Relaxed structures: Pnma Nd2S3(100) on Fd-3m Ge(100)

1 cell of Nd2S3(100) on 4 of Ge(100), with [010] along [011]; the film is strained by +2.5% and −1.1% in the plane and −0.7% along its normal. The learned potential PET-MAD placed the film on the substrate, for up to three pairs of terminations. DFT then relaxed up to 6 Å on each side of the interface, with the rest of the substrate held and the rest of the film rigid, and the same atoms of each slab alone.

The interface (64 Ge, 8 H, 24 Nd and 36 S atoms), relaxed in r2SCAN+rVV10:
132
Lattice="4.0008 0 0 0 16.0032 0 0 0 60.48" pbc="T T F"
H 1.194 2.016 7.471
H 2.812 2.007 7.476
H 1.194 6.016 7.471
H 2.812 6.008 7.476
H 1.194 10.017 7.471
H 2.812 10.009 7.476
H 1.194 14.018 7.471
H 2.812 14.01 7.476
Ge 0.005 2.009 8.415
Ge 0.005 6.01 8.415
Ge 0.005 10.011 8.415
Ge 0.005 14.011 8.415
Ge 0.003 0.008 9.792
Ge 0.003 4.009 9.792
Ge 0.003 8.01 9.792
Ge 0.003 12.011 9.792
Ge 2.004 0.005 11.201
Ge 2.004 4.005 11.201
Ge 2.004 8.006 11.201
Ge 2.004 12.007 11.201
Ge 2.001 2.005 12.622
Ge 2.001 6.005 12.622
Ge 2.001 10.006 12.622
Ge 2.001 14.007 12.622
Ge 0 2 14.039
Ge 0 6.001 14.039
Ge 0 10.002 14.039
Ge 0 14.003 14.039
Ge 0 0 15.454
Ge 0 4.001 15.454
Ge 0 8.002 15.454
Ge 0 12.002 15.454
Ge 2 0 16.868
Ge 2 4.001 16.868
Ge 2 8.002 16.868
Ge 2 12.002 16.868
Ge 2 2 18.283
Ge 2 6.001 18.283
Ge 2 10.002 18.283
Ge 2 14.003 18.283
Ge 0 2 19.697
Ge 0 6.001 19.697
Ge 0 10.002 19.697
Ge 0 14.003 19.697
Ge 0 0 21.111
Ge 0 4.001 21.111
Ge 0 8.002 21.111
Ge 0 12.002 21.111
Ge 2 0 22.526
Ge 2 4.001 22.526
Ge 2 8.002 22.526
Ge 2 12.002 22.526
Ge 2 2 23.941
Ge 2 6.001 23.941
Ge 2 10.002 23.941
Ge 2 14.003 23.941
Ge 3.999 14.002 25.335
Ge 0.014 2.061 25.362
Ge 3.998 5.934 25.396
Ge 3.992 9.982 25.378
Ge 0.065 0.02 26.675
Ge 3.977 7.966 26.792
Ge 3.892 12.007 26.777
Ge 3.997 3.982 26.94
Ge 2.083 0.107 28.076
Ge 1.974 7.726 28.227
Ge 1.871 12.145 28.233
Ge 1.993 3.951 28.43
Ge 1.95 9.939 29.303
Ge 2.83 14.175 29.381
Ge 1.992 1.849 29.788
Ge 1.985 5.948 29.948
S 3.951 10.055 30.641
S 1.906 14.8 31.512
S 3.959 3.608 31.621
Nd 3.96 12.825 31.816
Nd 3.948 0.92 32.266
Nd 1.957 8.575 32.365
Nd 1.958 4.582 33.178
S 3.958 6.843 33.225
S 1.961 11.347 33.176
S 1.952 1.639 34.122
S 3.96 14.128 34.372
S 1.958 8.969 35.196
S 3.958 4.441 35.362
Nd 3.958 11.15 35.369
Nd 1.958 15.203 36.002
Nd 3.959 7.188 36.214
Nd 1.958 3.153 36.871
S 1.957 12.409 36.9
S 3.958 0.993 37.019
S 1.96 6.143 37.897
S 3.955 9.676 38.042
S 1.958 14.828 38.917
S 3.959 3.412 39.036
Nd 3.959 12.671 39.066
Nd 1.957 8.639 39.728
Nd 3.957 0.634 39.925
Nd 1.957 4.668 40.587
S 1.958 11.416 40.616
S 3.957 6.828 40.736
S 1.954 1.678 41.609
S 3.96 14.148 41.755
S 1.956 8.997 42.633
S 3.957 4.41 42.752
Nd 3.957 11.154 42.778
Nd 1.957 15.186 43.44
Nd 3.959 7.188 43.643
Nd 1.958 3.153 44.3
S 1.957 12.409 44.329
S 3.958 0.993 44.448
S 1.96 6.143 45.326
S 3.955 9.676 45.471
S 1.958 14.828 46.346
S 3.959 3.412 46.465
Nd 3.959 12.671 46.495
Nd 1.957 8.639 47.157
Nd 3.957 0.626 47.407
Nd 1.957 4.691 48.04
S 1.96 11.381 48.146
S 3.958 6.918 48.297
S 1.956 1.628 49.126
S 3.96 14.265 49.261
S 3.958 4.34 50.161
Nd 3.959 11.418 50.469
S 1.957 9.072 50.677
Nd 1.956 15.24 51.02
Nd 3.962 7.016 51.284
Nd 1.954 3.085 51.782
S 1.96 12.653 51.966
S 3.955 1.052 52.3
S 1.96 5.721 52.777

The strained slab of Pnma Nd2S3(100) alone (24 Nd and 36 S atoms), relaxed in r2SCAN+rVV10:
60
Lattice="4.0008 0 0 0 16.0032 0 0 0 35.84" pbc="T T F"
S 3.96 10.13 7.051
S 1.96 14.777 7.507
S 3.961 3.177 7.791
Nd 3.96 12.77 8.041
Nd 1.96 8.854 8.493
Nd 3.96 0.595 8.732
S 3.961 6.758 9.082
Nd 1.961 4.416 9.252
S 1.96 11.513 9.586
S 1.96 1.556 10.444
S 3.96 14.205 10.601
S 1.96 8.926 11.399
S 3.961 4.444 11.527
Nd 3.96 11.122 11.639
Nd 1.96 15.203 12.267
Nd 3.961 7.185 12.453
Nd 1.96 3.15 13.11
S 1.959 12.406 13.139
S 3.96 0.991 13.258
S 1.963 6.141 14.136
S 3.957 9.673 14.28
S 1.961 14.825 15.155
S 3.961 3.41 15.274
Nd 3.961 12.668 15.305
Nd 1.96 8.636 15.967
Nd 3.959 0.632 16.164
Nd 1.959 4.665 16.825
S 1.961 11.413 16.855
S 3.96 6.825 16.974
S 1.956 1.675 17.848
S 3.963 14.145 17.994
S 1.959 8.994 18.872
S 3.959 4.407 18.99
Nd 3.96 11.151 19.017
Nd 1.959 15.183 19.678
Nd 3.961 7.185 19.881
Nd 1.96 3.15 20.539
S 1.959 12.406 20.568
S 3.96 0.991 20.686
S 1.963 6.141 21.564
S 3.957 9.673 21.709
S 1.961 14.825 22.584
S 3.961 3.41 22.703
Nd 3.961 12.668 22.734
Nd 1.96 8.636 23.396
Nd 3.959 0.623 23.646
Nd 1.96 4.688 24.279
S 1.963 11.378 24.385
S 3.96 6.915 24.536
S 1.959 1.625 25.365
S 3.962 14.262 25.499
S 3.96 4.338 26.4
Nd 3.962 11.416 26.707
S 1.959 9.069 26.915
Nd 1.958 15.238 27.258
Nd 3.964 7.014 27.523
Nd 1.957 3.082 28.02
S 1.963 12.65 28.204
S 3.957 1.049 28.538
S 1.963 5.718 29.015
